Relaxed point defects in Mg3ZnTe4 (P-43m)

Each is one defect in a periodic cell, named by the atoms that it adds and removes. Nearby atoms may have rearranged, and its site needn't be the most stable one. Unless it was free, the lattice is the bulk crystal's, which may come from another functional.

One interstitial Cu atom (CuMg18Te24Zn6), relaxed in r2SCAN+rVV10 with the lattice free:
49
Lattice="-6.3596 -6.3597 0 -6.3636 6.3637 -0.0001 19.0846 -0.0059 -19.0731" pbc="T T T"
Mg 9.546 3.179 -19.056
Te 11.188 -1.543 -17.544
Te 7.908 1.54 -17.52
Te 14.27 1.538 -17.544
Te 11.185 4.817 -17.52
Mg 9.55 -6.353 -15.9
Mg 6.378 -3.181 -15.9
Mg 12.719 -3.184 -15.9
Mg 9.547 -0.012 -15.9
Cu 9.547 3.175 -15.876
Te 7.908 -1.542 -14.255
Te 4.826 1.54 -14.255
Te 11.193 1.533 -14.281
Te 7.902 4.824 -14.282
Mg 9.547 3.178 -12.761
Zn 6.367 -0.001 -12.713
Mg 3.185 3.181 -12.708
Zn 0.006 0 -12.64
Te 4.819 -1.55 -11.197
Te 7.916 1.547 -11.197
Te 1.564 1.559 -11.143
Te 4.807 4.802 -11.143
Mg 3.178 -6.355 -9.532
Mg 0.014 -3.19 -9.532
Mg 6.361 -3.172 -9.532
Mg 3.197 -0.007 -9.532
Te 1.55 -1.543 -7.897
Te -1.539 1.545 -7.897
Te 4.834 1.533 -7.9
Te 1.537 4.829 -7.9
Zn 0.008 -6.36 -6.362
Zn 0.006 0.001 -6.364
Mg -3.176 3.183 -6.351
Mg 3.185 3.181 -6.38
Te -1.538 -1.542 -4.83
Te -4.822 1.538 -4.824
Te 1.549 1.545 -4.829
Te -1.531 4.829 -4.824
Mg -3.166 -6.354 -3.195
Mg -6.35 -3.169 -3.195
Mg 0 -3.187 -3.195
Mg -3.184 -0.003 -3.195
Te -1.553 1.559 -1.578
Te -4.801 4.807 -1.578
Te -4.81 -1.543 -1.533
Te -7.903 1.55 -1.533
Zn 0.004 0.001 -0.081
Zn -6.356 0.004 -0.011
Mg -3.176 3.184 -0.019

One interstitial H atom (HMg24Te32Zn8, net moment 1 μB), relaxed in r2SCAN+rVV10 with the lattice free:
65
Lattice="-12.7056 0.0115 -0.0177 0.0177 -0.0115 12.7057 12.7119 12.6879 12.7119" pbc="T T T"
Mg -3.216 0.026 3.141
Mg -6.506 3.238 3.231
H -8.158 3.685 4.532
Te -7.867 1.339 4.822
Te -1.552 1.521 4.793
Te -4.83 4.806 4.799
Mg -9.458 3.238 6.183
Zn 0.017 0.017 6.343
Mg -3.187 3.163 6.321
Zn -6.352 6.351 6.338
Te 1.585 1.583 7.813
Te -4.801 1.52 7.888
Te -7.89 4.806 7.859
Te -1.561 4.8 7.871
Mg -9.548 0.026 9.473
Mg -6.368 3.163 9.503
Mg 0.005 3.157 9.482
Mg 3.159 6.331 9.496
Mg -3.183 6.351 9.506
Mg 6.351 9.512 9.541
Te -7.896 1.521 11.138
Te -4.818 4.8 11.129
Te 1.518 4.802 11.136
Te -1.545 7.888 11.145
Te 4.797 7.867 11.14
Te -1.534 1.541 11.155
Zn -6.346 0.017 12.706
Zn -0.004 -0.01 12.685
Mg -3.208 3.157 12.694
Mg 3.163 3.164 12.662
Zn -0.006 6.346 12.683
Zn 6.353 6.339 12.666
Mg 3.159 9.513 12.667
Mg 9.521 9.515 12.697
Te 1.535 1.534 14.224
Te -1.553 4.802 14.208
Te 4.797 4.813 14.179
Te 1.534 7.879 14.223
Te 7.882 7.865 14.223
Te 4.81 11.134 14.213
Te 11.15 11.161 14.236
Te -4.876 1.583 14.274
Mg -3.193 6.331 15.849
Mg -0.022 9.513 15.848
Mg 3.12 12.644 15.809
Mg -0.027 3.164 15.853
Mg 3.172 6.31 15.861
Mg 6.333 9.489 15.865
Te 1.49 4.813 17.486
Te 4.817 7.843 17.506
Te -1.549 7.867 17.486
Te 1.524 11.134 17.499
Te 7.915 11.107 17.492
Zn -0.024 6.339 19.042
Mg -3.148 9.512 19.04
Mg 3.175 9.489 19.022
Zn 6.449 12.565 19.138
Te 1.534 7.865 20.572
Te 7.906 7.878 20.596
Te 4.803 11.107 20.605
Te 11.189 11.154 20.587
Mg 0.008 9.515 22.21
Mg 9.552 12.674 22.242
Te 1.547 11.161 23.839
Te 7.898 11.154 23.878

One interstitial Na atom (Mg24NaTe32Zn8), relaxed in r2SCAN+rVV10 with the lattice free:
65
Lattice="12.749 -0.0054 -0.0054 -0.0054 12.749 -0.0054 12.7382 12.7382 12.7382" pbc="T T T"
Zn 12.743 -0.001 -0.004
Mg 3.182 3.193 0.026
Zn 6.373 6.384 0.02
Te 14.195 8.001 1.448
Te 7.995 1.457 1.454
Te 14.289 1.545 1.543
Te 11.19 11.201 1.528
Te 4.824 4.835 1.614
Te 11.206 4.824 1.552
Te 7.917 7.928 1.553
Te 4.813 11.217 1.552
Mg 15.795 6.533 3.049
Mg 6.527 3.057 3.054
Mg 12.767 3.188 3.185
Mg 9.568 6.384 3.169
Mg 6.373 9.579 3.169
Mg 12.714 9.592 3.193
Mg 9.581 12.725 3.193
Mg 15.926 12.772 3.18
Te 7.923 4.817 4.814
Te 14.355 4.83 4.827
Na 17.553 4.809 4.806
Te 11.206 7.908 4.822
Te 17.554 7.928 4.808
Te 7.897 11.217 4.822
Te 14.293 11.212 4.816
Te 11.201 14.304 4.816
Te 17.568 14.361 4.822
Mg 9.563 9.574 6.333
Zn 12.693 12.704 6.349
Zn 12.761 6.379 6.376
Mg 15.91 9.573 6.376
Zn 19.117 12.766 6.371
Mg 9.562 15.921 6.376
Zn 19.218 6.475 6.472
Mg 15.79 15.801 6.525
Te 14.294 7.923 7.92
Te 11.172 11.183 7.914
Te 17.563 11.212 7.9
Te 20.661 14.299 7.915
Te 11.201 17.574 7.9
Te 17.549 17.56 7.92
Te 20.716 7.973 7.97
Te 14.189 14.2 7.993
Mg 22.293 12.736 9.546
Mg 12.731 9.555 9.552
Mg 19.074 9.568 9.565
Mg 15.933 12.719 9.583
Mg 12.708 15.944 9.583
Mg 19.117 15.916 9.565
Mg 15.905 19.128 9.565
Mg 22.306 19.08 9.56
Te 14.269 11.196 11.193
Te 20.655 11.177 11.175
Te 17.557 14.298 11.204
Te 23.934 14.275 11.188
Te 14.287 17.568 11.204
Te 20.641 17.569 11.204
Te 17.558 20.652 11.204
Te 23.915 20.66 11.169
Zn 19.09 12.699 12.696
Mg 22.324 15.939 12.711
Zn 25.437 19.095 12.691
Mg 15.928 22.335 12.711
Mg 22.287 22.298 12.728

One interstitial Ni atom (Mg24NiTe32Zn8), relaxed in r2SCAN+rVV10 with the lattice free:
65
Lattice="12.6928 0.0372 0.0372 0.0372 12.7156 0.0053 12.7673 12.7581 12.7581" pbc="T T T"
Mg 9.547 3.196 0.041
Zn 6.37 6.399 0.026
Zn 6.299 0.058 0.055
Ni 4.001 0.532 0.53
Te 1.65 1.428 1.425
Te 7.907 1.564 1.561
Te 11.213 4.801 1.58
Te 4.842 4.858 1.555
Te 7.924 7.917 1.569
Te 14.222 7.908 1.573
Te 4.763 11.086 1.598
Te 11.189 11.194 1.56
Mg 6.353 3.185 3.182
Mg 12.827 3.166 3.163
Mg 3.209 6.392 3.187
Mg 9.564 6.358 3.201
Mg 6.434 9.566 3.239
Mg 12.727 9.572 3.215
Mg 9.584 12.759 3.199
Mg 15.954 12.752 3.278
Te 7.905 4.829 4.826
Te 14.287 4.84 4.837
Te 4.858 7.918 4.828
Te 11.19 7.915 4.84
Te 11.25 14.298 4.804
Te 7.953 11.224 4.851
Te 14.26 11.214 4.858
Te 17.572 14.311 4.897
Zn 6.385 6.374 6.371
Zn 12.729 6.372 6.369
Mg 9.562 9.555 6.387
Mg 15.906 9.587 6.398
Zn 12.72 12.745 6.385
Zn 19.1 12.782 6.439
Mg 9.601 15.92 6.36
Mg 15.939 15.942 6.432
Te 14.273 7.911 7.908
Te 11.183 11.206 7.927
Te 17.552 11.222 7.939
Te 7.961 14.287 7.92
Te 14.259 14.291 7.91
Te 11.227 17.558 7.918
Te 20.607 7.959 7.957
Te 17.588 17.583 7.958
Mg 12.719 9.538 9.536
Mg 15.876 12.747 9.545
Mg 19.082 9.609 9.606
Mg 22.25 12.776 9.624
Mg 12.764 15.933 9.575
Mg 19.164 15.995 9.605
Mg 9.6 19.106 9.557
Mg 15.944 19.117 9.589
Te 17.493 14.354 11.125
Te 14.271 11.168 11.165
Te 11.226 14.278 11.196
Te 14.297 17.577 11.216
Te 17.589 20.657 11.225
Te 23.913 20.683 11.246
Te 20.581 11.27 11.267
Te 20.683 17.606 11.264
Zn 12.748 12.703 12.7
Mg 15.913 22.264 12.749
Mg 15.991 15.996 12.755
Zn 25.45 19.141 12.785
Mg 22.288 22.342 12.778

One interstitial Li atom (LiMg24Te32Zn8), relaxed in r2SCAN+rVV10 with the lattice free:
65
Lattice="12.7589 0 0 0 12.7083 0 12.7589 12.7083 12.7589" pbc="T T T"
Te 1.564 1.52 1.506
Te 7.925 1.546 1.523
Te 4.839 4.808 1.523
Te 11.2 4.835 1.506
Te 1.548 7.902 1.535
Te 7.927 7.9 1.525
Te 4.836 11.162 1.525
Te 11.216 11.161 1.535
Mg 12.761 3.177 3.057
Mg 3.227 6.379 3.135
Mg 9.537 12.683 3.135
Mg 6.382 3.177 3.162
Mg 9.562 6.362 3.16
Mg 6.382 9.531 3.166
Mg 12.761 9.531 3.175
Mg 3.201 12.7 3.16
Te 7.909 4.835 4.797
Te 14.323 4.787 4.797
Te 4.826 7.902 4.813
Te 11.208 7.892 4.806
Te 7.938 11.161 4.813
Te 14.314 11.17 4.806
Te 4.855 14.228 4.797
Te 11.2 14.276 4.797
Zn 6.382 6.377 6.359
Zn 12.761 6.407 6.359
Mg 9.578 9.531 6.359
Mg 15.945 9.531 6.359
Zn 6.382 12.685 6.359
Zn 12.761 12.656 6.359
Mg 9.459 15.885 6.359
Li 12.761 15.885 6.359
Mg 16.063 15.885 6.359
Te 7.938 7.902 7.904
Te 14.314 7.892 7.912
Te 11.208 11.17 7.912
Te 17.585 11.161 7.904
Te 20.668 14.228 7.92
Te 14.323 14.276 7.92
Te 11.2 17.495 7.92
Te 17.614 17.543 7.92
Mg 12.761 9.531 9.542
Mg 19.141 9.531 9.552
Mg 9.562 12.7 9.558
Mg 15.985 12.683 9.583
Mg 19.141 15.885 9.556
Mg 15.96 19.07 9.558
Mg 22.296 19.087 9.583
Mg 12.761 15.885 9.661
Te 14.307 11.161 11.182
Te 20.686 11.162 11.193
Te 23.959 14.228 11.211
Te 17.598 14.254 11.195
Te 14.323 17.543 11.211
Te 20.684 17.516 11.195
Te 11.216 20.61 11.182
Te 17.595 20.608 11.193
Zn 19.141 12.699 12.738
Mg 15.958 15.885 12.738
Mg 22.323 15.885 12.738
Zn 12.761 19.086 12.738
Zn 19.141 19.071 12.738
Mg 15.954 22.239 12.738
Mg 22.327 22.239 12.738
Zn 12.761 25.393 12.738

One interstitial Co atom (CoMg24Te32Zn8, net moment 1 μB), relaxed in r2SCAN+rVV10 with the lattice free:
65
Lattice="12.726 0.0236 0.0068 0.0236 12.7041 -0.0236 12.7565 12.704 12.7092" pbc="T T T"
Mg 3.264 3.231 -0.003
Mg 9.585 9.53 0.006
Zn 6.378 12.704 -0.013
Co 12.188 2.245 0.544
Te 11.288 4.715 1.445
Te 4.882 4.862 1.534
Te 1.565 7.88 1.513
Te 7.973 7.867 1.539
Te 4.852 11.152 1.529
Te 11.225 11.177 1.508
Te 7.928 14.239 1.511
Te 1.697 1.659 1.65
Mg 9.597 6.254 3.136
Mg 12.726 9.53 3.147
Mg 9.59 12.706 3.142
Mg 6.384 15.87 3.148
Mg 3.209 6.359 3.167
Mg 6.417 9.515 3.161
Mg 15.935 12.662 3.219
Mg 12.804 15.9 3.237
Te 14.302 4.874 4.843
Te 4.86 7.892 4.803
Te 11.193 7.867 4.76
Te 14.267 11.142 4.82
Te 7.945 11.173 4.787
Te 4.857 14.224 4.791
Te 11.222 14.239 4.804
Te 7.952 17.489 4.78
Zn 6.396 6.346 6.336
Zn 12.75 6.409 6.346
Mg 9.572 9.515 6.316
Zn 6.403 12.703 6.329
Mg 9.585 15.87 6.348
Mg 15.948 15.895 6.327
Mg 15.943 9.539 6.362
Zn 12.746 12.704 6.354
Te 11.222 17.566 7.827
Te 7.93 7.892 7.873
Te 14.298 7.912 7.906
Te 11.204 11.152 7.88
Te 17.584 11.193 7.881
Te 7.942 14.224 7.875
Te 14.304 14.251 7.864
Te 17.606 17.527 7.859
Mg 12.759 15.935 9.445
Mg 12.75 9.54 9.538
Mg 19.104 9.539 9.522
Mg 15.945 12.732 9.521
Mg 22.246 12.662 9.53
Mg 19.138 15.895 9.518
Mg 9.589 19.063 9.5
Mg 15.965 19.059 9.5
Te 11.106 14.363 11.012
Te 14.33 17.493 11.136
Te 20.646 17.578 11.14
Te 11.243 20.585 11.143
Te 17.583 20.616 11.144
Te 14.311 11.179 11.154
Te 17.601 14.251 11.162
Te 20.669 23.846 11.174
Zn 12.803 12.707 12.663
Mg 22.229 15.9 12.661
Zn 12.81 19.059 12.655
Zn 19.142 19.113 12.691
Mg 15.95 22.244 12.692
